Relaxed point defects in Cu2HgIn2S5 (Cm)

Each is one defect in a periodic cell, named by the atoms that it adds and removes. Nearby atoms may have rearranged, and its site needn't be the most stable one. Unless it was free, the lattice is the bulk crystal's, which may come from another functional.

Si in place of one Cu atom (Cu9Hg5In10S25Si, charge +3), loosely relaxed in r2SCAN:
50
Lattice="-1.4959 7.9321 5.3887 8.8516 1.983 5.4122 2.9917 3.966 -10.7775" pbc="T T T"
In 4.062 6.046 -7.444
In 7.894 5.943 -6.439
S 1.835 5.964 -6.431
S 5.603 5.898 -5.471
Cu 1.521 3.974 -5.329
Cu 1.512 7.959 -5.312
S 9.771 5.949 -4.666
Cu 5.186 7.876 -4.354
Cu 5.148 3.949 -4.313
S 2.835 11.896 -3.713
S 2.972 3.94 -3.567
S 3.006 7.898 -3.598
Hg 9.169 8.146 -2.944
S 6.637 7.899 -2.559
S 6.63 3.977 -2.544
S 6.528 11.876 -2.538
In 2.672 1.959 -2.115
In 2.583 5.92 -2.091
In 2.527 9.787 -2.091
S 0.324 5.897 -1.1
S 0.312 9.936 -1.081
S 10.616 12.015 -1.086
In 6.371 5.943 -0.99
In 6.317 9.864 -1.016
S 4.069 5.961 -0.067
S 4.025 9.923 -0.099
S 4.063 2.001 -0.049
Cu 0.062 7.914 -0.023
Cu 0.022 3.949 0.067
S 8.167 5.968 0.712
S 8.134 9.915 0.65
Cu 3.671 3.999 1.066
Cu 3.677 7.947 1.056
S 1.48 3.989 1.814
S 1.482 7.94 1.779
Hg 7.546 3.978 2.124
Hg 7.714 7.948 2.299
Hg 7.661 11.649 2.403
S 5.109 3.983 2.889
S 5.135 7.949 2.852
In 1.161 5.999 3.267
S 9.143 3.85 4.325
In 4.862 5.993 4.385
In 4.872 9.928 4.362
S 2.55 5.928 5.332
Si 8.799 1.981 5.373
S 6.659 5.942 6.095
S 6.699 9.932 6.057
Cu 2.114 7.933 6.383
Hg 5.985 7.987 7.481

Si in place of one Cu atom (Cu9Hg5In10S25Si, charge +1), loosely relaxed in r2SCAN:
50
Lattice="-1.4959 7.9321 5.3887 8.8516 1.983 5.4122 2.9917 3.966 -10.7775" pbc="T T T"
In 4.085 5.914 -7.477
S 1.804 9.913 -6.453
In 7.811 5.945 -6.442
S 1.845 5.961 -6.419
S 5.556 5.947 -5.434
Cu 1.533 3.973 -5.317
Cu 1.512 7.927 -5.273
S 9.671 5.962 -4.737
Cu 5.165 3.958 -4.32
Cu 5.174 7.932 -4.312
S 2.911 11.92 -3.583
S 2.988 3.951 -3.546
S 2.998 7.941 -3.542
Hg 9.235 8.054 -2.98
S 6.654 3.994 -2.551
S 6.655 7.927 -2.527
S 6.55 11.862 -2.52
In 2.616 1.959 -2.092
In 2.587 5.953 -2.091
In 2.615 9.966 -2.114
S 0.335 5.917 -1.09
S 0.375 9.944 -1.065
S 0.334 1.991 -1.045
In 6.368 5.951 -1
In 6.335 9.897 -0.984
S 4.068 1.969 -0.057
S 4.068 5.938 -0.067
Cu 0.076 7.935 -0.025
S 4.052 9.9 -0.049
Cu 0.034 3.999 0.107
S 8.152 5.943 0.712
S 8.123 9.905 0.711
Cu 3.626 3.961 1.044
Cu 3.668 7.914 1.069
S 1.472 7.927 1.807
S 1.464 3.98 1.874
Hg 7.573 3.946 2.153
Hg 7.708 7.915 2.319
Hg 7.742 11.773 2.39
S 5.045 3.995 2.868
S 5.126 7.926 2.855
In 1.107 5.979 3.309
Si 8.014 1.998 4.222
In 4.855 9.932 4.332
In 4.828 5.969 4.387
S 2.544 5.956 5.348
S 6.689 9.916 5.956
S 6.632 5.927 6.08
Cu 2.082 7.933 6.477
Hg 6.081 7.95 7.518

Si in place of one Cu atom (Cu9Hg5In10S25Si, charge +2, atomic moments summing to 0.6 μB), loosely relaxed in r2SCAN:
50
Lattice="-1.4959 7.9321 5.3887 8.8516 1.983 5.4122 2.9917 3.966 -10.7775" pbc="T T T"
In 4.079 5.897 -7.496
S 1.799 9.901 -6.465
S 1.842 5.95 -6.434
In 7.782 5.945 -6.446
S 5.54 5.941 -5.441
Cu 1.533 3.967 -5.323
Cu 1.505 7.892 -5.262
S 9.687 5.96 -4.77
Cu 5.159 3.955 -4.319
Cu 5.17 7.929 -4.319
S 2.98 3.952 -3.555
S 2.998 7.936 -3.55
S 2.897 11.906 -3.624
Hg 9.198 8.149 -2.944
S 6.645 3.988 -2.551
S 6.646 7.922 -2.541
S 6.56 11.875 -2.525
In 2.658 1.957 -2.114
In 2.584 5.95 -2.088
In 2.595 9.958 -2.131
S 0.323 5.907 -1.103
S 0.361 9.938 -1.071
In 6.363 5.952 -1.002
In 6.316 9.89 -0.996
S 4.062 1.97 -0.053
S 4.065 5.943 -0.066
S 4.035 9.909 -0.068
Cu 0.064 7.924 -0.026
Cu 0.015 4.002 0.113
S 8.158 5.969 0.696
S 8.119 9.912 0.687
Cu 3.645 3.964 1.049
Cu 3.672 7.925 1.06
S 1.473 7.923 1.791
S 1.473 3.96 1.853
Hg 7.552 3.987 2.137
Hg 7.697 7.921 2.303
Hg 7.708 11.691 2.424
S 5.079 3.985 2.873
S 5.126 7.939 2.857
In 1.157 5.97 3.282
S 9.153 3.963 4.324
In 4.838 5.979 4.386
In 4.861 9.934 4.353
S 2.547 5.951 5.342
S 6.694 9.938 6.02
S 6.633 5.953 6.09
Cu 2.085 7.93 6.475
Hg 6.044 7.998 7.531
Si 6.718 9.907 9.865
